Relaxed surfaces of TaGe (P213)

Miller indices refer to the conventional cell with roughly a = 5.1 Å. A slab's termination, or an adsorbate's site, needn't be the most stable one. Unless it was free, the lattice is the bulk crystal's, which may come from another functional.

A (110) slab with Ge8 beyond the crystal's formula (16 Ge and 8 Ta atoms), relaxed in r2SCAN:
24
Lattice="5.1086 0 0 0 7.2246 0 0 0 25.5321" pbc="T T F"
Ge 3.234 4.839 7.482
Ge 1.945 1.188 8.415
Ge 0.969 5.829 8.493
Ge 4.609 1.869 8.912
Ge 1.901 3.573 9.317
Ta 4.441 4.405 10.013
Ge 3.081 6.546 10.283
Ta 0.56 0.02 10.859
Ta 3.033 1.812 11.093
Ge 0.405 2.515 11.829
Ta 1.932 4.596 11.865
Ge 4.545 5.422 12.507
Ge 1.991 7.221 13.025
Ta 4.487 0.822 13.667
Ge 2.96 2.903 13.704
Ta 0.479 3.607 14.439
Ta 3.114 5.399 14.673
Ge 0.526 6.097 15.25
Ta 1.887 1.013 15.519
Ge 4.455 1.845 16.215
Ge 2.055 3.549 16.62
Ge 3.523 6.814 17.039
Ge 4.499 4.231 17.117
Ge 0.679 0.58 18.051

A (110) slab with Ge14 beyond the crystal's formula (30 Ge and 16 Ta atoms), relaxed in r2SCAN:
46
Lattice="7.2246 0 0 0 10.2172 0 0 0 29.7569" pbc="T T F"
Ge 5.045 6.813 9.604
Ge 2.485 6.623 9.841
Ge 5.885 9.585 10.068
Ge 5.94 4.344 10.398
Ge 0.874 8.451 10.652
Ge 2.032 0.359 11.103
Ge 1.849 4.705 11.227
Ge 3.874 3.18 11.362
Ge 4.001 8.334 11.485
Ta 4.497 0.631 12.163
Ge 6.575 2.127 12.196
Ta 4.335 5.75 12.226
Ge 6.554 7.082 12.485
Ta 7.19 9.731 12.927
Ta 7.166 4.535 12.988
Ta 1.886 7.078 13.039
Ta 1.816 2.001 13.16
Ge 2.556 9.744 13.917
Ta 4.574 3.129 14.047
Ge 2.487 4.619 13.959
Ta 4.651 8.243 14.096
Ge 5.365 0.565 14.664
Ge 5.399 5.581 14.681
Ge 0.089 8.183 15.046
Ge 7.218 3.07 15.103
Ta 0.814 0.571 15.661
Ta 0.793 5.682 15.708
Ge 2.884 2.067 15.834
Ge 2.91 7.172 15.77
Ta 3.588 4.542 16.593
Ta 5.49 7.107 16.749
Ta 3.541 9.639 16.696
Ta 5.451 2.051 16.842
Ge 6.099 9.647 17.241
Ta 1.085 8.301 17.523
Ta 0.909 3.182 17.585
Ge 6.054 4.684 17.571
Ge 1.406 0.662 18.284
Ge 1.563 5.725 18.37
Ge 3.571 7.271 18.493
Ge 3.37 2.859 18.629
Ge 4.564 0.77 19.13
Ge 6.71 6.865 19.335
Ge 6.768 1.93 19.697
Ge 2.939 9.159 19.918
Ge 0.379 9.353 20.15

A (110) slab with Ge6 beyond the crystal's formula (18 Ge and 12 Ta atoms), relaxed in r2SCAN:
30
Lattice="5.1086 0 0 0 7.2246 0 0 0 27.5431" pbc="T T F"
Ge 1.887 0.464 7.249
Ge 0.455 5.685 7.427
Ge 0.272 1.965 8.409
Ge 2.028 3.924 8.416
Ta 4.476 4.363 9.328
Ge 3.066 6.562 9.344
Ta 3.045 1.885 10.139
Ta 0.558 7.145 10.062
Ge 0.429 2.498 11.084
Ta 1.933 4.649 11.119
Ge 4.542 5.431 11.768
Ge 2.014 0.057 12.179
Ta 4.486 0.796 12.852
Ge 2.974 2.894 12.86
Ta 0.483 3.629 13.675
Ta 3.037 5.402 13.868
Ta 1.932 1.01 14.691
Ge 0.419 6.137 14.683
Ge 4.568 1.75 15.364
Ge 1.988 3.6 15.775
Ta 4.487 4.382 16.424
Ge 2.983 6.533 16.459
Ta 0.491 7.146 17.404
Ta 3.112 1.886 17.481
Ge 0.511 2.468 18.199
Ta 1.922 4.668 18.215
Ge 4.582 5.107 19.127
Ge 2.826 7.065 19.134
Ge 3.009 3.345 20.116
Ge 4.442 1.342 20.294

A (110) slab with Ge10 beyond the crystal's formula (34 Ge and 24 Ta atoms), relaxed in r2SCAN:
58
Lattice="5.1086 0 0 0 14.4493 0 0 0 32.5539" pbc="T T F"
Ge 1.772 0.44 9.749
Ge 0.37 12.874 9.899
Ge 1.307 5.665 10.427
Ge 5 1.866 10.646
Ge 1.986 11.117 10.898
Ge 0.329 9.17 11.023
Ge 1.903 3.399 11.102
Ta 4.393 4.31 11.783
Ta 4.438 11.594 11.832
Ge 3.024 13.768 11.822
Ge 3.078 6.616 11.874
Ta 0.531 14.375 12.548
Ta 0.517 7.178 12.588
Ta 3.015 9.145 12.702
Ta 3.148 1.771 12.804
Ge 0.493 2.477 13.531
Ta 1.925 4.646 13.533
Ge 0.402 9.74 13.598
Ta 1.915 11.863 13.618
Ge 4.539 5.386 14.249
Ge 4.519 12.671 14.271
Ge 1.97 0.016 14.711
Ge 2.009 7.252 14.678
Ta 4.456 0.817 15.348
Ta 4.483 8.001 15.349
Ge 2.98 2.924 15.375
Ge 2.964 10.112 15.384
Ta 0.506 3.621 16.162
Ta 0.469 10.858 16.172
Ta 3.06 5.41 16.392
Ta 3.023 12.622 16.382
Ta 1.929 1.03 17.205
Ge 0.425 6.107 17.179
Ta 1.902 8.214 17.206
Ge 0.41 13.368 17.17
Ge 4.525 9.015 17.843
Ge 4.563 1.779 17.876
Ge 1.984 3.645 18.305
Ge 1.965 10.809 18.283
Ta 4.469 11.617 18.936
Ta 4.479 4.385 19.021
Ge 3.047 6.554 19.023
Ge 2.956 13.74 18.956
Ta 0.594 7.259 19.749
Ta 0.461 14.335 19.851
Ta 3.072 1.853 19.966
Ta 3.086 9.105 20.006
Ge 0.524 2.415 20.68
Ge 0.47 9.712 20.732
Ta 1.884 11.886 20.722
Ta 1.838 4.721 20.77
Ge 4.458 5.632 21.451
Ge 2.883 14.31 21.531
Ge 4.54 12.363 21.656
Ge 2.446 7.164 21.908
Ge 3.861 3.366 22.127
Ge 2.925 10.606 22.655
Ge 4.326 8.591 22.805

A (110) slab with Ge10 beyond the crystal's formula (34 Ge and 24 Ta atoms), relaxed in r2SCAN:
58
Lattice="7.2246 0 0 0 10.2172 0 0 0 32.5539" pbc="T T F"
Ge 0.441 8.342 9.743
Ge 5.677 9.778 9.946
Ge 5.691 3.842 10.404
Ge 1.837 5.069 10.865
Ge 3.909 8.211 10.923
Ge 1.96 9.937 10.941
Ge 3.428 3.142 11.021
Ta 4.35 0.683 11.812
Ta 4.344 5.783 11.821
Ge 6.566 7.175 11.81
Ge 6.599 2.059 11.862
Ta 7.169 4.631 12.587
Ta 7.131 9.666 12.565
Ta 1.879 7.216 12.715
Ta 1.816 2.013 12.78
Ta 4.624 3.222 13.53
Ge 2.486 4.698 13.548
Ta 4.645 8.294 13.603
Ge 2.509 9.784 13.608
Ge 5.41 0.593 14.267
Ge 5.407 5.702 14.26
Ge 7.219 3.127 14.68
Ge 0.04 8.248 14.708
Ta 0.799 0.666 15.346
Ta 0.781 5.765 15.337
Ge 2.911 2.161 15.364
Ge 2.9 7.257 15.394
Ta 3.633 4.626 16.158
Ta 3.634 9.751 16.186
Ta 5.402 2.085 16.374
Ta 5.393 7.19 16.387
Ta 1.009 3.217 17.194
Ge 6.12 4.72 17.182
Ta 1.026 8.318 17.229
Ge 6.135 9.813 17.166
Ge 1.764 0.586 17.856
Ge 1.817 5.678 17.858
Ge 3.618 3.15 18.281
Ge 3.631 8.252 18.3
Ta 4.388 0.63 18.949
Ge 6.524 2.122 18.942
Ta 4.41 5.777 19.022
Ge 6.542 7.258 19.012
Ta 7.213 4.568 19.762
Ta 7.152 9.777 19.856
Ta 1.901 2.007 19.986
Ta 1.86 7.177 19.962
Ta 4.681 3.239 20.736
Ge 2.43 4.613 20.686
Ta 4.689 8.334 20.74
Ge 2.471 9.724 20.738
Ge 5.609 5.693 21.532
Ge 5.123 0.547 21.636
Ge 7.072 2.279 21.616
Ge 7.197 7.623 21.693
Ge 3.342 6.39 22.145
Ge 3.353 2.11 22.601
Ge 1.358 0.676 22.807

A (110) slab with Ge8 beyond the crystal's formula (32 Ge and 24 Ta atoms), relaxed in r2SCAN:
56
Lattice="5.1086 0 0 0 14.4493 0 0 0 32.5539" pbc="T T F"
Ge 1.903 0.739 9.978
Ge 0.585 13.042 10.041
Ge 5.092 2.022 10.913
Ge 1.773 4.639 10.926
Ge 0.318 9.129 10.929
Ge 2.028 11.061 10.926
Ta 4.333 4.39 11.818
Ge 3.077 6.677 11.764
Ta 4.49 11.612 11.825
Ge 3.053 13.769 11.949
Ta 0.553 7.071 12.498
Ta 0.532 14.447 12.604
Ta 3.077 9.157 12.695
Ta 3.07 1.855 12.76
Ge 0.462 2.548 13.536
Ge 0.458 9.687 13.532
Ta 1.94 11.838 13.624
Ta 2.002 4.622 13.661
Ge 4.587 5.399 14.271
Ge 4.561 12.641 14.28
Ge 2.034 7.263 14.626
Ge 2.01 0.037 14.725
Ta 4.508 8.013 15.324
Ta 4.502 0.807 15.37
Ge 3.009 2.895 15.427
Ge 3.004 10.12 15.374
Ta 0.516 3.61 16.183
Ta 0.517 10.835 16.151
Ta 3.07 5.421 16.371
Ta 3.071 12.645 16.403
Ge 0.454 6.136 17.127
Ta 1.954 1.018 17.23
Ta 1.948 8.223 17.184
Ge 0.45 13.36 17.18
Ge 4.564 8.993 17.829
Ge 4.589 1.768 17.928
Ge 2.032 3.632 18.283
Ge 2.007 10.839 18.274
Ta 4.556 4.409 18.893
Ta 4.495 11.642 18.93
Ge 3.016 6.483 19.018
Ge 3.012 13.793 19.022
Ta 0.516 7.176 19.794
Ta 3.086 9.033 19.95
Ta 0.522 14.323 19.859
Ta 3.108 1.96 20.056
Ge 0.499 9.711 20.605
Ta 1.779 4.64 20.736
Ta 1.935 11.868 20.729
Ge 0.522 2.354 20.79
Ge 4.327 4.392 21.628
Ge 2.538 7.009 21.641
Ge 4.583 12.419 21.628
Ge 2.872 14.352 21.625
Ge 3.139 10.438 22.513
Ge 4.458 8.292 22.576

A (110) slab with Ge4 beyond the crystal's formula (16 Ge and 12 Ta atoms), relaxed in r2SCAN:
28
Lattice="5.1086 0 0 0 7.2246 0 0 0 27.5431" pbc="T T F"
Ge 1.206 5.709 7.849
Ge 0.081 1.847 8.378
Ge 1.971 3.462 8.49
Ta 4.387 4.351 9.294
Ge 3.011 6.599 9.323
Ta 0.471 7.164 10.088
Ta 3.024 1.824 10.307
Ge 0.395 2.501 11.04
Ta 1.876 4.627 11.012
Ge 4.481 5.396 11.749
Ge 1.945 7.215 12.196
Ta 4.421 0.789 12.832
Ge 2.923 2.911 12.883
Ta 0.45 3.63 13.656
Ta 3.004 5.401 13.887
Ta 1.867 1.017 14.711
Ge 0.369 6.119 14.66
Ge 4.499 1.816 15.347
Ge 1.927 3.635 15.794
Ta 4.431 4.404 16.531
Ge 2.949 6.53 16.503
Ta 0.47 7.207 17.236
Ta 3.025 1.867 17.455
Ge 0.457 2.432 18.22
Ta 1.832 4.679 18.249
Ge 4.526 5.569 19.053
Ge 2.636 7.183 19.165
Ge 3.76 3.322 19.694

A (110) slab with Ge6 beyond the crystal's formula (30 Ge and 24 Ta atoms), relaxed in r2SCAN:
54
Lattice="7.2246 0 0 0 10.2172 0 0 0 27.5431" pbc="T T F"
Ge 5.593 8.904 7.961
Ge 1.859 0.186 8.332
Ge 4.682 3.353 8.371
Ge 1.98 4.919 8.49
Ge 3.301 8.332 8.564
Ta 4.352 0.796 9.292
Ge 6.666 2.037 9.322
Ta 4.336 5.859 9.294
Ge 6.637 7.13 9.291
Ta 7.143 4.543 9.975
Ta 7.181 9.704 10.067
Ta 1.897 2.061 10.337
Ta 1.806 7.115 10.37
Ge 2.513 4.663 11.04
Ta 4.629 8.28 11.018
Ge 2.509 9.773 11.009
Ta 4.599 3.141 11.123
Ge 5.407 0.549 11.739
Ge 5.394 5.678 11.742
Ge 7.211 3.126 12.167
Ge 7.212 8.22 12.195
Ta 0.797 0.636 12.824
Ta 0.812 5.74 12.828
Ge 2.913 2.106 12.943
Ge 2.923 7.249 12.9
Ta 3.615 4.604 13.664
Ta 3.636 9.706 13.658
Ta 5.418 2.047 13.872
Ta 5.419 7.158 13.892
Ge 6.128 4.66 14.604
Ge 6.121 9.806 14.649
Ta 1.015 3.18 14.717
Ta 1.01 8.301 14.72
Ge 1.839 0.551 15.356
Ge 1.815 5.681 15.371
Ge 3.636 3.102 15.797
Ge 3.643 8.234 15.812
Ta 4.437 5.693 16.411
Ta 4.415 0.616 16.536
Ge 6.53 2.114 16.54
Ge 6.53 7.216 16.494
Ta 7.134 4.624 17.224
Ta 0.014 9.67 17.172
Ta 1.855 2.04 17.474
Ta 1.9 7.09 17.564
Ge 2.374 4.588 18.225
Ta 4.682 3.341 18.252
Ta 4.708 8.421 18.254
Ge 2.4 9.682 18.262
Ge 5.737 0.663 18.991
Ge 7.055 7.462 19.042
Ge 7.177 2.732 19.21
Ge 4.358 5.905 19.168
Ge 3.44 1.242 19.586

A (110) slab with Ge12 beyond the crystal's formula (30 Ge and 18 Ta atoms), relaxed in r2SCAN:
48
Lattice="7.2246 0 0 0 10.2172 0 0 0 25.5321" pbc="T T F"
Ge 4.876 1.941 7.422
Ge 5.697 6.895 7.835
Ge 5.978 9.787 8.332
Ta 0.841 8.261 8.383
Ge 1.261 3.276 8.479
Ge 5.912 4.192 8.461
Ge 1.817 5.8 8.731
Ge 1.847 0.343 8.903
Ge 3.599 8.321 9.161
Ge 3.66 3.174 9.323
Ta 4.39 0.639 10.082
Ta 4.37 5.756 10.096
Ge 6.551 7.13 10.233
Ge 6.573 2.014 10.282
Ta 0.015 9.652 10.824
Ta 0.034 4.539 10.88
Ta 1.853 2.011 11.01
Ta 1.845 7.11 11.068
Ta 4.581 8.208 11.827
Ge 2.499 9.741 11.844
Ta 4.626 3.133 11.878
Ge 2.521 4.635 11.867
Ge 5.393 0.486 12.547
Ge 5.397 5.621 12.543
Ge 0.041 3.047 12.998
Ge 0.012 8.168 12.974
Ta 0.835 0.55 13.706
Ge 2.909 2.084 13.667
Ta 0.784 5.691 13.665
Ge 2.902 7.186 13.695
Ta 3.575 4.567 14.516
Ta 3.562 9.666 14.479
Ta 5.398 1.982 14.688
Ta 5.383 7.094 14.673
Ge 6.066 4.557 15.257
Ge 6.091 9.685 15.288
Ta 1.052 8.312 15.439
Ta 1.027 3.191 15.458
Ge 1.779 5.721 16.217
Ge 1.813 0.66 16.375
Ge 3.563 2.884 16.617
Ge 3.611 8.338 16.798
Ge 6.746 6.704 17.041
Ta 4.573 0.588 17.147
Ge 4.155 5.814 17.072
Ge 6.66 2.117 17.192
Ge 6.941 9.446 17.679
Ge 0.551 4.481 18.112

A (110) slab with Ge14 beyond the crystal's formula (30 Ge and 16 Ta atoms), relaxed in r2SCAN:
46
Lattice="8.8483 0 0 2.9494 8.3423 0 0 0 29.7569" pbc="T T F"
Ge 5.987 4.507 8.821
Ge 1.487 3.015 9.663
Ge 3.56 4.418 9.762
Ge 5.582 2.695 10.588
Ge 2.354 6.411 10.851
Ge 7.021 5.462 10.99
Ge 1.703 1.004 11.159
Ge 4.239 0.622 11.309
Ge 9.354 4.511 11.426
Ta 8.967 7.172 12.134
Ge 7.164 1.227 12.203
Ta 3.321 3.014 12.203
Ge 4.264 5.402 12.33
Ta 3.342 7.811 12.924
Ta 6.356 3.609 12.989
Ta 9.245 2.571 13.238
Ta 6.268 6.791 13.223
Ge 2.41 0.968 13.905
Ta 1.975 5.109 13.908
Ta 4.969 0.978 13.974
Ge 8.249 5.187 14.02
Ge 10.08 7.639 14.543
Ge 4.234 3.508 14.67
Ge 7.119 2.426 15.128
Ge 4.154 6.583 15.14
Ta 0.392 0.843 15.702
Ge 7.138 7.489 15.747
Ge 1.243 3.278 15.82
Ta 6.297 5.07 15.904
Ta 3.307 1.556 16.514
Ta 9.275 5.71 16.518
Ta 6.325 0.426 16.728
Ta 3.328 4.67 16.831
Ge 5.282 2.976 17.465
Ge 11.244 7.216 17.497
Ta 7.86 3.106 17.583
Ta 5.031 7.457 17.582
Ge 7.368 6.141 18.346
Ge 0.994 1.43 18.369
Ge 1.438 3.961 18.593
Ge 4.343 0.334 18.722
Ge 4.956 5.144 18.937
Ge 7.46 0.83 19.126
Ge 6.423 3.287 20.005
Ge 8.448 4.757 20.143
Ge 5.599 0.971 20.889

A (110) slab with Ge2 beyond the crystal's formula (14 Ge and 12 Ta atoms), relaxed in r2SCAN:
26
Lattice="5.1086 0 0 0 7.2246 0 0 0 26.1446" pbc="T T F"
Ge 1.786 1.055 7.722
Ge 0.025 5.621 7.766
Ge 3.12 3.135 8.517
Ta 4.323 0.791 8.611
Ta 0.594 3.546 9.27
Ta 3.058 5.539 9.647
Ge 0.469 6.133 10.298
Ta 2.036 0.992 10.446
Ge 4.613 1.813 11.049
Ge 2.052 3.611 11.45
Ta 4.543 4.436 12.136
Ge 3.039 6.522 12.253
Ta 0.549 7.21 12.96
Ta 3.104 1.821 13.185
Ge 0.485 2.509 13.891
Ta 1.988 4.595 14.008
Ge 4.606 5.42 14.695
Ge 2.059 7.218 15.096
Ta 4.591 0.814 15.699
Ge 3.024 2.897 15.847
Ta 0.504 3.492 16.498
Ta 3.148 5.485 16.874
Ta 1.768 1.015 17.534
Ge 0.566 5.896 17.627
Ge 4.341 0.751 18.422
Ge 2.579 3.409 18.379

A (110) slab with Ge6 beyond the crystal's formula (30 Ge and 24 Ta atoms), relaxed in r2SCAN:
54
Lattice="7.2246 0 0 0 10.2172 0 0 0 31.1554" pbc="T T F"
Ge 2.521 7.428 9.14
Ge 1.922 5.176 10.053
Ge 4.608 3.281 10.228
Ge 4.557 8.441 10.293
Ge 1.975 9.921 10.27
Ge 6.7 2.01 11.042
Ta 4.407 5.836 11.118
Ge 6.697 7.104 11.093
Ta 4.371 0.758 11.17
Ta 7.179 4.538 11.767
Ta 7.091 9.657 11.838
Ta 1.971 7.209 12.035
Ta 1.905 1.978 12.109
Ge 2.509 4.641 12.737
Ta 4.591 3.097 12.936
Ge 2.51 9.745 12.868
Ta 4.632 8.209 13.029
Ge 5.432 5.607 13.55
Ge 5.39 0.519 13.603
Ge 7.221 3.063 13.936
Ge 0.063 8.152 13.967
Ta 0.803 0.577 14.647
Ta 0.821 5.66 14.634
Ge 2.885 2.089 14.734
Ge 2.904 7.168 14.744
Ta 3.61 4.568 15.443
Ta 3.589 9.667 15.486
Ta 5.429 2.021 15.689
Ta 5.44 7.105 15.697
Ge 6.142 4.636 16.413
Ge 6.133 9.726 16.433
Ta 0.996 3.129 16.502
Ta 0.995 8.215 16.534
Ge 1.735 0.49 17.202
Ge 1.822 5.612 17.207
Ge 3.635 3.08 17.557
Ge 3.612 8.152 17.607
Ta 4.391 0.546 18.143
Ta 4.45 5.65 18.218
Ge 6.523 2.073 18.293
Ge 6.53 7.198 18.417
Ta 7.125 4.529 19.032
Ta 7.066 9.761 19.149
Ta 1.938 1.996 19.316
Ta 1.857 7.077 19.388
Ta 4.665 3.312 19.988
Ta 4.634 8.37 20.05
Ge 2.36 9.652 20.038
Ge 2.323 4.554 20.122
Ge 4.551 0.766 20.871
Ge 7.066 2.27 20.893
Ge 4.407 5.83 20.928
Ge 7.118 7.697 21.103
Ge 6.556 9.941 22.034
